Relaxed structures from a DFT study of N on O's site in amorphous In-Zn oxide (In:Zn = 5:1)

They can include metastable forms and reference structures, such as a clean host or a free molecule. Learned potentials proposed many of the starting structures, and made any amorphous part.

A periodic cell (In60NO101Zn12, charge -1), relaxed in HSE06:
174
Lattice="13.2524 0 0 0 13.2524 0 0 0 13.2524" pbc="T T T"
O 4.334 2.231 0.047
O 12.237 5.458 0.016
O 2.054 6.767 0.012
In 10.808 6.973 0.018
In 6.801 9.665 0.057
In 7.472 6.435 0.315
O 4.71 9.859 0.263
Zn 4.278 11.709 0.358
O 6.443 4.638 0.501
In 10.09 11.481 0.603
O 8.914 0.038 0.664
O 11.386 2.852 0.705
O 6.071 12.694 0.777
O 1.827 4.096 0.896
Zn 9.753 4.342 1.099
O 1.52 9.268 1.31
O 6.891 8.094 1.384
O 8.367 10.553 1.385
O 3.131 12.923 1.37
O 11.703 10.211 1.479
In 4.811 1.026 1.71
In 10.16 1.381 1.683
In 12.979 11.981 1.739
In 1.641 2.21 1.771
In 12.645 4.575 1.847
In 2.364 5.883 1.861
In 12.989 8.256 1.901
O 10.983 7.612 2.006
O 8.401 5.722 2.104
O 11.064 12.748 2.064
O 8.858 2.96 2.217
In 7.041 4.087 2.439
O 3.508 7.588 2.416
O 0.602 0.551 2.531
In 7.233 11.974 2.484
O 0.419 6.302 2.585
Zn 10.285 9.482 2.669
O 5.982 2.349 2.916
O 10.849 4.759 2.868
O 3.247 1.837 3.044
O 0.369 3.279 3.125
Zn 7.322 8.6 3.097
In 2.317 9.348 3.297
O 0.898 11.286 3.285
In 2.45 12.797 3.347
In 9.876 6.553 3.482
O 5.58 12.964 3.493
O 8.414 13.202 3.622
O 10.955 1.607 3.723
O 3.048 4.974 3.69
O 3.496 10.985 3.755
O 9.129 8.488 3.94
O 5.809 4.835 3.995
O 0.183 8.846 3.963
O 6.795 10.39 3.958
In 4.347 3.268 4.154
In 9.874 3.367 4.231
In 4.36 6.873 4.191
O 10.808 10.63 4.229
In 13.022 1.431 4.262
In 10.33 12.779 4.274
Zn 1.221 4.453 4.452
O 6.363 7.547 4.474
In 6.835 1.088 4.595
In 12.855 10.809 4.854
In 5.176 11.351 4.894
O 8.856 5.507 5.003
O 1.804 0.575 5.138
O 2.83 8.229 5.071
O 11.284 7.201 5.203
O 12.3 12.907 5.235
O 8.207 2.488 5.253
In 0.14 7.46 5.474
In 6.887 5.734 5.586
Zn 6.999 9.06 5.568
O 5.131 1.818 5.72
O 0.374 2.895 5.673
In 10.368 9.11 5.754
O 1.137 5.742 5.882
N 10.649 3.826 6.147
O 3.409 3.759 6.235
O 4.806 6.238 6.226
O 1.249 10.518 6.191
O 6.437 12.646 6.211
O 9.717 12.77 6.294
O 5.294 9.492 6.496
O 3.803 11.731 6.522
In 2.072 2.237 6.624
In 10.19 5.793 6.676
In 3.13 9.559 6.731
O 8.532 9.697 6.66
In 1.839 12.451 6.679
O 11.742 10.469 6.759
In 2.893 5.919 6.944
In 8.136 11.77 6.967
In 8.948 2.973 7.173
O 6.883 4.218 7.234
O 7.465 6.996 7.227
In 5.142 3.197 7.294
In 12.274 3.266 7.283
In 11.521 12.801 7.339
In 4.863 0.055 7.52
O 0.163 8.133 7.483
O 10.476 7.603 7.7
In 5.491 7.748 7.729
O 2.77 0.732 7.855
O 11.389 1.55 7.99
O 3.323 7.787 7.967
In 0.102 10.195 8.113
O 0.262 12.54 8.052
O 0.836 2.715 8.374
O 12.515 5.061 8.416
In 8.641 8.324 8.443
O 9.338 4.73 8.498
O 8.634 1.704 8.699
O 5.383 1.759 8.747
O 2.158 10.111 8.731
O 2.905 4.942 8.755
In 12.31 7.08 8.858
O 7.713 11.774 8.931
In 7.33 5.326 9.047
O 6.73 8.894 9.153
O 5.549 6.349 9.322
In 1.026 4.569 9.423
O 4.703 12.38 9.428
O 10.936 12.429 9.367
In 1.076 0.95 9.48
Zn 7.18 2.064 9.817
In 6.147 10.82 9.848
In 10.409 1.384 9.869
In 2.48 8.296 9.88
O 8.608 6.706 10.036
O 9.506 9.505 10
O 0.923 6.819 10.074
O 12.67 10.056 10.106
Zn 4.014 5.601 10.243
O 4.491 9.731 10.306
In 9.264 11.599 10.342
In 2.972 11.181 10.442
O 2.623 1.831 10.641
O 7.066 3.881 10.572
In 10.001 5.159 10.564
Zn 5.52 7.969 10.644
O 1.294 12.47 10.609
In 4.392 0.832 10.687
O 11.401 6.856 10.742
O 12.467 1.046 10.811
O 10.823 3.286 10.871
In 12.48 12.108 10.911
O 9.008 0.287 11.093
O 3.757 7.318 11.229
Zn 8.501 8.213 11.213
In 11.24 9.137 11.272
O 0.704 4.169 11.421
O 6.266 1.358 11.457
O 4.068 4.27 11.523
O 2.101 9.558 11.65
O 7.272 11.113 11.725
O 10.789 11.226 11.928
O 3.606 12.535 11.959
In 12.456 2.733 12.131
In 0.428 6.377 12.072
O 6.822 7.893 12.072
In 5.787 3.431 12.222
In 2.537 3.185 12.31
In 7.455 13.19 12.457
O 9.729 8.586 12.648
Zn 1.792 13.174 12.574
O 9.342 5.517 12.751
O 12.683 8.264 12.791
Zn 0.634 9.92 12.841
O 1.064 1.714 13.04
O 0.274 11.849 12.996
In 3.242 8.443 13.114
